Relaxed surfaces of CsMg2B5F20 (R3m)

Miller indices refer to the conventional cell with roughly a = 5.1 Å, c = 47.4 Å. A slab's termination, or an adsorbate's site, needn't be the most stable one. Unless it was free, the lattice is the bulk crystal's, which may come from another functional.

A (0001) slab (5 B, 1 Cs, 20 F and 2 Mg atoms), relaxed in r2SCAN with the first 12 atoms held:
28
Lattice="5.1778 0 0 -2.5889 4.4841 0 0 0 31.1453" pbc="T T F"
B 0 2.989 12.822
F -1.145 2.328 13.366
F 1.145 2.328 13.366
F 0 4.312 13.366
Mg 2.589 1.495 14.405
F 1.149 0.664 15.553
F 4.029 0.664 15.553
F 2.589 3.157 15.553
B 0 0 16.056
F 0 2.989 17.033
F 0 0 17.414
B 0 2.989 18.369
F 0 0 8.096
Cs 0 2.989 8.451
B 0 0 9.567
F 1.145 0.661 9.964
F 4.033 0.661 9.964
F 2.589 3.162 9.964
F 0 2.989 11.49
F -1.148 2.327 18.891
F 1.148 2.327 18.891
F 0 4.314 18.891
Mg 2.589 1.495 19.989
F 1.149 0.663 21.082
F 4.029 0.663 21.082
F 2.589 3.158 21.082
B 0 0 21.618
F 0 0 22.947

A (10-14) slab (15 B, 3 Cs, 60 F and 6 Mg atoms), relaxed in r2SCAN with the first 45 atoms held:
84
Lattice="5.1778 0 0 0 17.2897 0 0 0 31.6229" pbc="T T F"
F 2.589 13.176 12.725
Mg 2.589 0.588 12.764
F 1.445 7.335 12.759
F 3.733 7.335 12.759
F 1.152 1.95 13.146
F 4.026 1.95 13.146
F 0 3.924 13.128
B 2.589 7.183 13.519
B 0 2.666 13.591
B 0 10.671 13.827
F 2.589 5.809 14.026
F 0 9.43 14.284
F 1.145 11.411 14.259
F 4.032 11.411 14.259
F 2.589 8.02 14.619
F 2.589 0.182 14.691
Mg 2.589 12.673 14.682
F 0 2.64 15.018
F 0 16.014 15.044
F 1.149 14.038 15.065
F 4.029 14.038 15.065
Cs 0 6.573 15.337
B 0 14.74 15.513
B 2.589 0.138 16.116
F 1.444 0.868 16.551
F 3.734 0.868 16.551
F 2.589 12.276 16.605
F 2.589 16.174 16.578
F 0 14.726 16.933
Mg 0 2.138 16.972
F 1.144 8.885 16.967
F 4.033 8.885 16.967
F 2.589 5.474 17.335
F 1.437 3.501 17.354
F 3.741 3.501 17.354
B 0 8.734 17.727
B 2.589 4.217 17.799
B 2.589 12.222 18.034
F 0 7.359 18.234
F 2.589 10.981 18.492
F 1.443 12.962 18.467
F 3.734 12.962 18.467
F 0 9.571 18.827
F 0 1.733 18.898
Mg 0 14.224 18.89
F 2.589 10.885 8.201
F 2.589 8.628 8.68
F 1.15 3.189 8.991
F 4.028 3.189 8.991
B 2.589 9.903 9.129
B 0 3.203 9.759
Cs 2.589 5.653 9.99
F 1.423 10.087 10
F 3.755 10.087 10
F 0 4.448 10.498
F 0 15.921 10.479
Mg 0 11.283 10.563
F 0 2.148 10.683
F 1.436 12.614 10.821
F 3.742 12.614 10.821
F 2.589 14.589 10.919
B 2.589 13.32 11.302
B 0 15.943 11.811
F 1.155 16.699 12.31
F 4.022 16.699 12.31
F 0 10.724 12.412
F 0 14.725 12.439
F 2.589 4.188 19.238
F 2.589 17.177 19.398
Cs 2.589 8.064 19.51
F 1.429 15.219 19.742
F 3.749 15.219 19.742
B 2.589 16.029 20.128
B 0 1.494 20.292
F 0 0.212 20.63
F 1.156 2.174 20.822
F 4.022 2.174 20.822
Mg 2.589 3.492 21.031
F 0 6.504 21.238
F 2.589 16.18 21.466
F 1.168 4.607 21.77
F 4.009 4.607 21.77
B 0 5.44 22.086
F 0 5.72 23.397

A (10-14) slab (25 B, 5 Cs, 100 F and 10 Mg atoms), relaxed in r2SCAN with the first 45 atoms held:
140
Lattice="5.1778 0 0 0 17.2897 0 0 0 40.0379" pbc="T T F"
F 0 14.726 16.933
Mg 0 2.138 16.972
F 1.144 8.885 16.967
F 4.033 8.885 16.967
F 2.589 5.474 17.335
F 1.437 3.501 17.354
F 3.741 3.501 17.354
B 0 8.734 17.727
B 2.589 4.217 17.799
B 2.589 12.222 18.034
F 0 7.359 18.234
F 2.589 10.981 18.492
F 1.443 12.962 18.467
F 3.734 12.962 18.467
F 0 9.571 18.827
F 0 1.733 18.898
Mg 0 14.224 18.89
F 2.589 4.191 19.225
F 2.589 0.275 19.251
F 1.44 15.589 19.272
F 3.738 15.589 19.272
Cs 2.589 8.124 19.545
B 2.589 16.29 19.721
B 0 1.688 20.323
F 0 0.435 20.786
F 1.145 2.418 20.759
F 4.033 2.418 20.759
F 0 13.826 20.812
F 2.589 16.277 21.14
Mg 2.589 3.689 21.179
F 1.445 10.436 21.174
F 3.733 10.436 21.174
F 0 7.025 21.543
F 1.152 5.052 21.561
F 4.026 5.052 21.561
B 2.589 10.284 21.934
B 0 5.768 22.006
B 0 13.773 22.242
F 2.589 8.91 22.441
F 0 12.532 22.699
F 1.145 14.512 22.674
F 4.032 14.512 22.674
F 2.589 11.122 23.034
F 2.589 3.283 23.105
Mg 2.589 15.775 23.097
F 2.589 10.77 8.46
F 1.15 2.584 9.126
F 4.027 2.584 9.126
F 2.589 8.553 9.074
Cs 2.589 5.232 9.511
B 2.589 9.848 9.455
B 0 2.76 9.876
F 1.423 10.096 10.308
F 3.754 10.096 10.308
F 0 4.104 10.371
F 0 16.009 10.543
Mg 0 11.37 10.684
F 1.438 12.733 10.716
F 3.739 12.733 10.716
F 0 1.886 10.984
F 2.589 14.657 11.172
B 2.589 13.339 11.31
B 0 16.052 11.876
F 1.445 6.631 12.026
F 3.733 6.631 12.026
F 1.156 16.81 12.367
F 4.022 16.81 12.367
F 0 14.837 12.513
F 0 11.287 12.607
F 2.589 12.935 12.7
Mg 2.589 0.705 12.816
B 2.589 6.684 12.808
F 0 3.969 13.209
F 1.171 2.002 13.403
F 4.007 2.002 13.403
F 2.589 7.854 13.593
B 0 2.739 13.706
F 2.589 5.582 13.718
F 0 9.508 14.039
B 0 10.837 13.961
F 1.145 11.413 14.572
F 4.032 11.413 14.572
Mg 2.589 12.766 14.665
F 2.589 0.135 14.783
Cs 0 6.686 14.825
F 1.152 14.107 15.05
F 4.026 14.107 15.05
F 0 16.092 15.112
F 0 2.815 15.176
B 0 14.805 15.495
B 2.589 0.121 16.173
F 1.444 0.855 16.639
F 3.733 0.855 16.639
F 2.589 12.303 16.629
F 2.589 16.166 16.692
F 0 1.805 23.352
F 0 5.723 23.442
F 1.15 17.113 23.503
F 4.028 17.113 23.503
Cs 0 9.765 23.763
B 0 0.559 23.85
B 2.589 3.164 24.51
F 2.589 1.887 24.929
F 1.443 3.863 25.003
F 3.735 3.863 25.003
F 2.589 15.263 25.064
F 0 0.631 25.299
Mg 0 5.157 25.304
F 1.437 6.522 25.649
F 3.741 6.522 25.649
F 2.589 8.495 25.565
B 2.589 7.253 26.038
F 1.149 11.068 26.487
F 4.029 11.068 26.487
B 2.589 15.243 26.473
F 1.426 15.979 26.904
F 3.752 15.979 26.904
F 2.589 14.017 27.002
Mg 0 0.068 27.101
B 0 11.005 27.242
F 0 4.813 27.281
F 2.589 7.25 27.485
F 2.589 3.102 27.729
F 1.43 1.124 27.866
F 3.748 1.124 27.866
F 0 9.789 27.996
F 0 12.061 28.206
B 2.589 1.885 28.34
B 0 4.634 28.686
F 0 3.363 29.069
F 1.153 5.336 29.192
F 4.025 5.336 29.192
Cs 2.589 11.045 29.184
Mg 2.589 6.663 29.301
F 2.589 1.893 29.685
F 1.177 7.883 29.922
F 4.001 7.883 29.922
B 0 8.171 30.745
F 0 9.5 31.032
F 0 7.33 31.802

A (10-11) slab (15 B, 3 Cs, 60 F and 6 Mg atoms), relaxed in r2SCAN with the first 40 atoms held:
84
Lattice="5.1778 0 0 -2.5889 16.2918 0 0 0 31.2511" pbc="T T F"
F 2.589 3.172 12.638
F 0 4.671 12.674
F -1.144 12.08 12.655
F 1.144 12.08 12.655
B 2.589 1.819 12.763
F 2.589 15.449 13.181
B 0 11.737 13.35
F 0 10.278 13.485
F 2.589 6.961 13.625
B 0 4.26 14.039
F 2.589 1.44 14.131
F 0 2.93 14.162
B 2.589 15.028 14.548
F 1.145 4.853 14.648
F 4.033 4.853 14.648
F 0 12.262 14.629
F 2.589 13.711 14.669
Cs 2.589 10.679 14.949
F -1.443 15.631 15.157
F 1.443 15.631 15.157
Mg 2.589 5.972 15.383
Mg 2.589 0.449 15.891
F 1.152 7.19 16.104
F 4.026 7.19 16.104
F 1.149 1.669 16.614
F 4.029 1.669 16.614
F 0 9.101 16.595
B 0 7.767 16.718
F 0 3.583 17.104
F 2.589 5.083 17.139
F -1.445 12.491 17.12
F 1.445 12.491 17.12
B 0 2.231 17.228
F 0 15.86 17.646
B 2.589 12.148 17.816
F 2.589 10.69 17.95
F 0 7.373 18.09
B 2.589 4.672 18.504
F 0 1.851 18.596
F 2.589 3.341 18.627
F 2.589 7.733 7.374
F 2.589 4.255 8.297
B 2.589 7.565 8.706
F 1.404 6.856 9.129
F 3.774 6.856 9.129
F 2.589 8.794 9.403
B 2.589 3.898 9.598
F 2.589 2.552 9.831
F 1.421 4.476 10.262
F 3.757 4.476 10.262
Cs 0 10.254 10.341
F 0 13.538 10.272
Mg 0 5.844 10.374
F -1.171 15.501 10.44
F 1.171 15.501 10.44
B 0 14.749 10.88
Mg 0 0.082 11.483
F 1.418 6.915 11.673
F 3.76 6.915 11.673
F 1.434 1.247 12.166
F 3.744 1.247 12.166
F 0 14.747 12.245
B 2.589 7.419 12.258
F 2.589 8.788 12.26
B 0 15.406 18.983
F 1.437 5.24 19.134
F 3.741 5.24 19.134
F 2.589 12.664 19.123
F 0 14.081 19.122
Cs 0 11.026 19.424
F -1.158 15.972 19.626
F 1.158 15.972 19.626
Mg 0 6.409 19.746
Mg 0 0.903 20.231
F 1.42 7.382 20.657
F 3.758 7.382 20.657
F 2.589 9.342 20.806
F 1.422 1.774 21.218
F 3.756 1.774 21.218
B 2.589 8.05 21.243
F 2.589 3.723 21.548
B 2.589 2.402 21.857
F 2.589 7.87 22.569
F 2.589 2.086 23.161

A (11-23) slab (25 B, 5 Cs, 100 F and 10 Mg atoms), relaxed in r2SCAN with the first 64 atoms held:
140
Lattice="8.9682 0 0 -1.4947 16.4284 0 0 0 30.9003" pbc="T T F"
F 7.474 8.073 12.516
F 1.495 9.513 12.745
F 3.653 0.536 12.771
Cs 4.484 9.774 12.787
F 0.834 3.892 13.008
B 1.495 10.96 12.976
F 0.173 11.36 13.04
F 5.318 3.845 13.303
F 4.484 12.781 13.267
F 8.138 6.057 13.36
B 4.484 14.087 13.475
F 3.654 6.012 13.642
F 5.807 14.625 13.561
Mg 7.474 15.65 13.725
F 1.662 0.355 13.906
B 2.989 0.852 13.985
F 5.979 1.817 14.139
F 2.989 2.193 14.199
F 2.155 11.179 14.17
B 5.979 3.137 14.35
F 7.301 3.665 14.434
F 6.64 11.132 14.467
Mg 0 4.698 14.599
F 3.823 14.444 14.692
F 1.66 5.83 14.779
B 2.989 6.342 14.861
F 3.653 0.174 15.041
F -0.661 14.397 14.987
F 2.989 7.665 15.072
F 8.137 0.128 15.327
F 5.979 9.105 15.302
Cs 0 9.366 15.344
B 5.979 10.552 15.533
F 5.318 3.484 15.565
F 4.657 10.952 15.597
F 0 12.373 15.824
F 0.834 3.437 15.86
F 3.654 5.649 15.917
B 0 13.679 16.032
F 1.323 14.217 16.118
F 8.138 5.604 16.199
Mg 2.989 15.242 16.281
B 7.474 0.444 16.542
F 4.652 16.375 16.462
F 1.495 1.409 16.696
F 6.64 10.771 16.727
F 7.474 1.785 16.756
B 1.495 2.729 16.906
F 2.817 3.257 16.99
F 2.155 10.724 17.023
Mg 4.484 4.29 17.155
F -0.661 14.036 17.249
F 6.144 5.422 17.336
B 7.474 5.934 17.418
F 3.823 13.989 17.543
F 7.474 7.257 17.629
F 6.642 16.194 17.597
F 1.495 8.697 17.859
Cs 4.484 8.958 17.9
F 2.158 16.149 17.884
F 0.834 3.076 18.121
B 1.495 10.144 18.089
F 0.173 10.544 18.153
F 4.484 11.965 18.38
F 7.822 9.09 7.638
F 6.393 7.293 7.72
F 5.339 4.699 8.315
B 7.284 8.055 8.375
F -0.49 7.18 8.731
F 5.982 2.7 9.215
B 6.051 4.052 9.249
F 7.455 4.472 9.206
F 1.964 6.018 9.195
F 6.82 8.531 9.606
Mg -0.039 5.641 9.778
F 2.519 8.185 9.804
Cs 0.251 10.366 9.924
F -0.693 15.27 9.958
F 8.186 1.044 10.194
B 2.34 6.91 10.23
F 5.574 4.491 10.586
F 0.268 13.31 10.616
F 0.79 4.103 10.734
B 0.087 14.638 10.84
F 1.469 15.27 10.758
F 3.532 6.452 10.873
F 1.258 6.808 11.143
F 6.137 0.635 11.157
F 7.658 6.229 11.155
B 7.53 1.221 11.339
Mg 3.041 16.128 11.35
F 1.539 2.159 11.674
F 7.388 2.492 11.78
B 1.49 3.493 11.805
F 2.809 4.045 11.836
F 2.176 11.548 11.905
Mg 4.484 5.121 12.028
F -0.352 14.855 12.191
F 8.089 0.409 12.404
B 7.316 6.736 12.41
F 3.817 14.752 12.404
F 5.96 6.386 12.642
F 5.98 13.678 18.289
F 5.404 3.107 18.408
F 8.13 5.261 18.446
F 3.671 5.437 18.532
B 4.642 13.284 18.47
Mg 7.472 14.904 18.856
B 2.926 0.22 18.998
F 0.115 16.106 18.954
F 2.922 1.552 19.076
F 6.013 1.037 19.179
F 2.161 10.345 19.302
B 6.039 2.364 19.5
F 7.434 2.819 19.502
F 1.576 5.302 19.48
Mg 0.017 3.99 19.684
F 1.696 13.294 19.706
B 2.955 5.618 19.789
F 4.258 13.747 19.764
F 3.024 6.97 20.085
F -0.482 13.789 20.218
F 2.054 16.091 20.165
F 6.349 15.469 20.383
F 5.467 2.685 20.669
F 3.443 4.803 20.728
B 0.683 13.148 20.692
Cs 0.416 8.292 20.765
Mg 2.931 14.566 20.869
F 8.19 5.255 21.077
F 0.447 11.886 21.078
F 0.672 3.61 21.508
B 5.907 15.11 21.734
F 4.435 15.36 21.748
F 1.269 13.927 21.78
F 6.082 13.774 21.911
B 0.063 4.754 22.184
F 1.002 5.721 22.435
F 6.488 15.919 22.627
F 8.293 4.378 23.231
